Relaxed structures from a DFT study of aniline adsorbed on Si(100)-(2×1), with one NH2 and one H on each dimer, and every NH2 on the same side of the row

They can include metastable forms and reference structures, such as a clean host or a free molecule. Learned potentials proposed many of the starting structures, and made any amorphous part.

A slab (C6H35N5Si56), relaxed in r2SCAN+rVV10 with the first 32 atoms held:
102
Lattice="10.8715 0 0 0 10.8715 0 0 0 32" pbc="T T F"
H 0.806 0.806 5.006
H 6.239 0.804 5
H 1.912 1.912 5.006
H 7.35 1.914 5
H 3.524 3.524 5.006
H 8.957 3.522 5
H 4.63 4.63 5.006
H 10.068 4.632 5
H 0.804 6.239 5
H 6.242 6.242 5.006
H 7.348 7.348 5.006
H 1.914 7.35 5
H 3.522 8.957 5
H 8.959 8.959 5.006
H 4.632 10.068 5
H 10.066 10.066 5.006
Si 0 0 5.928
Si 5.436 0 5.928
Si 2.718 2.718 5.928
Si 8.154 2.718 5.928
Si 0 5.436 5.928
Si 5.436 5.436 5.928
Si 2.718 8.154 5.928
Si 8.154 8.154 5.928
Si 4.077 1.359 7.287
Si 9.513 1.359 7.287
Si 1.359 4.077 7.287
Si 6.795 4.077 7.287
Si 4.077 6.795 7.287
Si 9.513 6.795 7.287
Si 1.359 9.513 7.287
Si 6.795 9.513 7.287
Si 8.129 0.022 8.642
Si 5.456 2.693 8.645
Si 10.851 2.742 8.642
Si 8.178 5.418 8.646
Si 2.695 5.457 8.641
Si 0.019 8.129 8.646
Si 5.415 8.178 8.643
Si 2.743 10.851 8.644
Si 1.364 1.364 9.919
Si 4.071 4.074 9.919
Si 6.799 6.806 9.924
Si 9.501 9.508 9.921
Si 6.793 1.353 10.081
Si 9.52 4.081 10.08
Si 1.356 6.787 10.08
Si 4.081 9.514 10.082
Si 5.444 5.43 11.223
Si 0.006 10.862 11.218
Si 2.714 2.722 11.252
Si 8.151 8.158 11.266
Si 8.164 2.712 11.464
Si 0.014 5.423 11.493
Si 2.721 8.145 11.467
Si 5.444 10.863 11.492
Si 9.601 1.284 12.698
Si 4.008 1.426 12.723
Si 6.737 4.146 12.702
Si 4.153 6.711 12.706
Si 9.453 6.861 12.732
Si 1.284 9.571 12.703
Si 1.436 3.995 12.769
Si 6.865 9.442 12.776
Si 2.214 0.483 13.913
Si 4.951 3.22 13.917
Si 7.646 5.94 13.923
Si 10.359 8.673 13.933
Si 0.502 2.174 13.982
Si 3.256 4.934 13.974
Si 5.911 7.637 13.969
Si 8.658 10.415 13.968
H 2.561 0.086 15.305
H 5.362 2.865 15.307
H 8.008 5.554 15.327
H 10.754 8.302 15.332
N 8.23 0.187 15.53
N 0.018 2.391 15.646
N 3.015 5.424 15.64
N 5.32 8.023 15.575
H 2.245 6.061 15.808
H 8.939 0.797 15.928
H 10.305 3.187 15.864
H 4.657 7.33 15.916
H 7.886 10.428 16.242
H 5.828 0.754 16.296
H 2.962 4.667 16.314
H 6.027 8.158 16.289
H 4.935 10.194 16.291
H 0.73 2.288 16.361
N 5.171 0.171 16.795
C 4.134 0.81 17.441
H 2.901 9.924 17.549
H 5.12 2.72 17.557
C 2.974 0.106 17.799
C 4.218 2.166 17.792
C 1.927 0.744 18.444
C 3.164 2.796 18.439
H 1.038 0.177 18.698
H 3.26 3.842 18.711
C 2.002 2.099 18.761
H 1.185 2.591 19.273

A slab (C6H35N5Si56), relaxed in r2SCAN+rVV10 with the first 32 atoms held:
102
Lattice="10.8715 0 0 0 10.8715 0 0 0 32" pbc="T T F"
H 0.806 0.806 5.006
H 6.239 0.804 5
H 1.912 1.912 5.006
H 7.35 1.914 5
H 3.524 3.524 5.006
H 8.957 3.522 5
H 4.63 4.63 5.006
H 10.068 4.632 5
H 0.804 6.239 5
H 6.242 6.242 5.006
H 7.348 7.348 5.006
H 1.914 7.35 5
H 3.522 8.957 5
H 8.959 8.959 5.006
H 4.632 10.068 5
H 10.066 10.066 5.006
Si 0 0 5.928
Si 5.436 0 5.928
Si 2.718 2.718 5.928
Si 8.154 2.718 5.928
Si 0 5.436 5.928
Si 5.436 5.436 5.928
Si 2.718 8.154 5.928
Si 8.154 8.154 5.928
Si 4.077 1.359 7.287
Si 9.513 1.359 7.287
Si 1.359 4.077 7.287
Si 6.795 4.077 7.287
Si 4.077 6.795 7.287
Si 9.513 6.795 7.287
Si 1.359 9.513 7.287
Si 6.795 9.513 7.287
Si 8.133 0.025 8.644
Si 5.463 2.698 8.644
Si 10.847 2.739 8.644
Si 8.174 5.409 8.644
Si 2.695 5.461 8.641
Si 0.024 8.136 8.645
Si 5.411 8.177 8.641
Si 2.735 10.848 8.645
Si 1.351 1.357 9.925
Si 4.083 4.084 9.915
Si 6.787 6.788 9.914
Si 9.515 9.521 9.924
Si 6.803 1.363 10.085
Si 9.508 4.069 10.085
Si 1.361 6.798 10.079
Si 4.074 9.51 10.079
Si 2.731 2.715 11.218
Si 8.156 8.14 11.216
Si 10.867 0.004 11.263
Si 5.428 5.443 11.25
Si 8.16 2.712 11.506
Si 0.004 5.428 11.466
Si 2.729 8.143 11.484
Si 5.444 10.867 11.466
Si 4.013 1.428 12.706
Si 1.438 3.992 12.696
Si 6.717 4.154 12.736
Si 9.443 6.859 12.704
Si 6.879 9.433 12.695
Si 1.295 9.576 12.723
Si 9.588 1.283 12.788
Si 4.15 6.72 12.759
Si 2.228 0.503 13.919
Si 4.917 3.223 13.938
Si 7.65 5.954 13.938
Si 10.368 8.643 13.919
Si 0.532 2.224 13.979
Si 3.192 4.915 13.973
Si 5.956 7.678 13.971
Si 8.646 10.339 13.977
H 2.647 0.129 15.302
H 5.289 2.84 15.34
H 8.031 5.584 15.34
H 10.745 8.219 15.299
N 0.19 2.647 15.641
N 2.657 5.175 15.619
N 5.692 8.209 15.619
N 8.216 10.684 15.638
H 7.918 0.757 15.844
H 1.984 5.922 15.759
H 4.928 8.863 15.758
H 10.115 2.932 15.856
H 0.834 3.334 16.024
H 7.529 10.037 16.018
H 3.38 5.288 16.319
H 5.593 7.48 16.315
H 0.527 0.667 16.809
H 10.149 10.386 16.801
N 0.199 10.639 17.132
C 1.079 9.683 17.549
H 2.771 0.139 17.648
H 10.48 8.112 17.65
C 0.654 8.363 17.79
C 2.431 9.99 17.787
C 1.551 7.395 18.215
C 3.316 9.013 18.214
H 1.191 6.389 18.403
C 2.894 7.702 18.422
H 4.35 9.285 18.403
H 3.586 6.948 18.779

A slab (C6H35N5Si56), relaxed in r2SCAN+rVV10 with the first 32 atoms held:
102
Lattice="10.8715 0 0 0 10.8715 0 0 0 32" pbc="T T F"
H 0.806 0.806 5.006
H 6.239 0.804 5
H 1.912 1.912 5.006
H 7.35 1.914 5
H 3.524 3.524 5.006
H 8.957 3.522 5
H 4.63 4.63 5.006
H 10.068 4.632 5
H 0.804 6.239 5
H 6.242 6.242 5.006
H 7.348 7.348 5.006
H 1.914 7.35 5
H 3.522 8.957 5
H 8.959 8.959 5.006
H 4.632 10.068 5
H 10.066 10.066 5.006
Si 0 0 5.928
Si 5.436 0 5.928
Si 2.718 2.718 5.928
Si 8.154 2.718 5.928
Si 0 5.436 5.928
Si 5.436 5.436 5.928
Si 2.718 8.154 5.928
Si 8.154 8.154 5.928
Si 4.077 1.359 7.287
Si 9.513 1.359 7.287
Si 1.359 4.077 7.287
Si 6.795 4.077 7.287
Si 4.077 6.795 7.287
Si 9.513 6.795 7.287
Si 1.359 9.513 7.287
Si 6.795 9.513 7.287
Si 8.128 0.024 8.642
Si 5.454 2.695 8.645
Si 10.851 2.743 8.646
Si 8.182 5.413 8.642
Si 2.695 5.455 8.645
Si 0.022 8.127 8.643
Si 5.414 8.179 8.643
Si 2.74 10.854 8.644
Si 1.364 1.367 9.926
Si 4.069 4.071 9.927
Si 6.801 6.797 9.912
Si 9.507 9.508 9.912
Si 6.793 1.361 10.082
Si 9.518 4.081 10.086
Si 1.354 6.785 10.083
Si 4.077 9.518 10.079
Si 5.449 5.429 11.219
Si 8.156 8.152 11.24
Si 0.001 10.863 11.219
Si 2.714 2.721 11.268
Si 8.159 2.717 11.476
Si 0.009 5.423 11.504
Si 2.723 8.143 11.463
Si 5.441 10.87 11.484
Si 9.607 1.29 12.706
Si 4.017 1.431 12.743
Si 6.726 4.151 12.719
Si 4.175 6.727 12.692
Si 9.438 6.865 12.732
Si 6.885 9.451 12.731
Si 1.285 9.572 12.699
Si 1.451 4.014 12.786
Si 2.207 0.484 13.915
Si 7.634 5.948 13.942
Si 10.364 8.668 13.934
Si 0.508 2.202 13.983
Si 4.945 3.231 13.954
Si 3.273 4.977 13.984
Si 5.939 7.674 13.957
Si 8.677 10.399 13.963
H 2.557 0.043 15.301
H 5.363 2.865 15.341
H 8.009 5.566 15.342
H 10.753 8.299 15.335
N 8.377 0.047 15.608
N 3.042 5.544 15.61
N 5.558 8.167 15.589
H 7.736 0.828 15.707
N 0.087 2.563 15.652
H 2.432 6.344 15.72
H 5.071 9.053 15.656
H 10.582 3.492 15.799
H 10.3 1.891 16.04
H 5.043 7.474 16.122
H 8.066 10.185 16.236
H 2.817 4.83 16.306
H 3.18 0.786 17.194
H 1.817 2.736 17.314
H 5.423 10.646 17.413
C 4.013 1.382 17.545
C 5.277 0.82 17.667
N 2.559 3.327 17.671
C 3.801 2.722 17.875
C 6.347 1.576 18.133
H 7.33 1.134 18.239
C 4.878 3.48 18.348
H 2.249 3.931 18.418
C 6.134 2.907 18.477
H 4.727 4.527 18.585
H 6.956 3.511 18.842

A slab (C6H35N5Si56), relaxed in r2SCAN+rVV10 with the first 32 atoms held:
102
Lattice="10.8715 0 0 0 10.8715 0 0 0 32" pbc="T T F"
H 0.806 0.806 5.006
H 6.239 0.804 5
H 1.912 1.912 5.006
H 7.35 1.914 5
H 3.524 3.524 5.006
H 8.957 3.522 5
H 4.63 4.63 5.006
H 10.068 4.632 5
H 0.804 6.239 5
H 6.242 6.242 5.006
H 7.348 7.348 5.006
H 1.914 7.35 5
H 3.522 8.957 5
H 8.959 8.959 5.006
H 4.632 10.068 5
H 10.066 10.066 5.006
Si 0 0 5.928
Si 5.436 0 5.928
Si 2.718 2.718 5.928
Si 8.154 2.718 5.928
Si 0 5.436 5.928
Si 5.436 5.436 5.928
Si 2.718 8.154 5.928
Si 8.154 8.154 5.928
Si 4.077 1.359 7.287
Si 9.513 1.359 7.287
Si 1.359 4.077 7.287
Si 6.795 4.077 7.287
Si 4.077 6.795 7.287
Si 9.513 6.795 7.287
Si 1.359 9.513 7.287
Si 6.795 9.513 7.287
Si 8.132 0.024 8.643
Si 5.459 2.698 8.643
Si 10.847 2.742 8.643
Si 8.174 5.413 8.645
Si 2.697 5.46 8.645
Si 0.027 8.131 8.643
Si 5.413 8.174 8.645
Si 2.74 10.846 8.643
Si 1.355 1.356 9.915
Si 4.082 4.082 9.923
Si 6.791 6.791 9.925
Si 9.518 9.515 9.915
Si 6.796 1.362 10.08
Si 9.513 4.078 10.082
Si 1.364 6.797 10.085
Si 4.074 9.505 10.083
Si 2.721 2.711 11.223
Si 8.165 8.149 11.226
Si 0.003 10.869 11.24
Si 5.437 5.434 11.258
Si 8.161 2.713 11.483
Si 0.008 5.434 11.478
Si 2.727 8.143 11.497
Si 5.442 10.862 11.468
Si 9.605 1.296 12.733
Si 4.005 1.42 12.705
Si 1.455 4.009 12.713
Si 6.736 4.147 12.736
Si 9.446 6.867 12.721
Si 6.893 9.447 12.705
Si 1.286 9.582 12.732
Si 4.171 6.729 12.767
Si 2.212 0.511 13.936
Si 4.932 3.204 13.922
Si 10.356 8.664 13.944
Si 0.526 2.243 13.967
Si 3.239 4.925 13.977
Si 7.666 5.94 13.951
Si 5.99 7.678 13.97
Si 8.663 10.392 13.965
H 2.6 0.139 15.335
H 5.287 2.781 15.312
H 8.067 5.576 15.344
H 10.734 8.28 15.342
N 8.303 0.017 15.599
N 0.231 2.762 15.61
N 2.856 5.324 15.649
N 5.736 8.198 15.615
H 7.812 0.899 15.679
H 10.48 3.557 15.712
H 2.397 6.221 15.764
H 5.079 8.957 15.75
H 2.268 4.621 16.091
H 10.78 2.035 16.239
H 7.818 10.195 16.157
H 5.537 7.456 16.277
H 4.454 5.48 17.288
H 8.232 2.597 17.399
H 5.905 3.421 17.363
C 8.025 3.635 17.64
C 6.717 4.092 17.615
C 6.421 5.422 17.945
H 10.089 4.116 18.043
C 9.071 4.482 17.999
N 5.108 5.859 17.964
H 4.953 6.824 18.201
C 8.781 5.802 18.331
C 7.477 6.271 18.302
H 9.58 6.477 18.614
H 7.267 7.306 18.552

A slab (H28N4Si56), relaxed in r2SCAN+rVV10 with the first 32 atoms held:
88
Lattice="10.8715 0 0 0 10.8715 0 0 0 28" pbc="T T F"
H 0.806 0.806 5.006
H 6.239 0.804 5
H 1.912 1.912 5.006
H 7.35 1.914 5
H 3.524 3.524 5.006
H 8.957 3.522 5
H 4.63 4.63 5.006
H 10.068 4.632 5
H 0.804 6.239 5
H 6.242 6.242 5.006
H 7.348 7.348 5.006
H 1.914 7.35 5
H 3.522 8.957 5
H 8.959 8.959 5.006
H 4.632 10.068 5
H 10.066 10.066 5.006
Si 0 0 5.928
Si 5.436 0 5.928
Si 2.718 2.718 5.928
Si 8.154 2.718 5.928
Si 0 5.436 5.928
Si 5.436 5.436 5.928
Si 2.718 8.154 5.928
Si 8.154 8.154 5.928
Si 4.077 1.359 7.287
Si 9.513 1.359 7.287
Si 1.359 4.077 7.287
Si 6.795 4.077 7.287
Si 4.077 6.795 7.287
Si 9.513 6.795 7.287
Si 1.359 9.513 7.287
Si 6.795 9.513 7.287
Si 8.13 0.022 8.645
Si 5.456 2.692 8.642
Si 10.849 2.741 8.643
Si 8.178 5.418 8.644
Si 2.695 5.459 8.643
Si 0.018 8.13 8.644
Si 5.414 8.178 8.645
Si 2.744 10.852 8.642
Si 1.366 1.364 9.918
Si 4.073 4.07 9.918
Si 6.801 6.802 9.924
Si 9.506 9.508 9.924
Si 6.789 1.355 10.083
Si 9.515 4.081 10.079
Si 1.356 6.793 10.079
Si 4.081 9.519 10.083
Si 5.451 5.418 11.22
Si 0.019 10.857 11.221
Si 2.714 2.722 11.251
Si 8.15 8.158 11.263
Si 8.155 2.715 11.467
Si 0.009 5.428 11.485
Si 2.721 8.153 11.468
Si 5.437 10.87 11.498
Si 9.596 1.277 12.681
Si 4.001 1.435 12.738
Si 6.732 4.143 12.725
Si 4.16 6.713 12.681
Si 9.45 6.86 12.728
Si 1.292 9.576 12.727
Si 1.433 4.005 12.755
Si 6.863 9.444 12.769
Si 2.206 0.503 13.946
Si 4.934 3.229 13.944
Si 7.642 5.949 13.928
Si 10.356 8.668 13.931
Si 0.481 2.191 13.956
Si 3.249 4.956 13.956
Si 5.899 7.646 13.961
Si 8.658 10.413 13.96
H 8.015 5.566 15.33
H 10.74 8.296 15.332
H 2.565 0.141 15.353
H 5.296 2.87 15.352
N 8.237 0.19 15.511
N 5.255 8.057 15.518
N 10.798 2.447 15.601
N 2.998 5.513 15.601
H 10.096 3.167 15.724
H 2.279 6.215 15.726
H 8.944 0.773 15.945
H 4.663 7.348 15.938
H 5.853 8.477 16.214
H 7.783 10.479 16.199
H 0.639 2.562 16.31
H 2.89 4.803 16.313
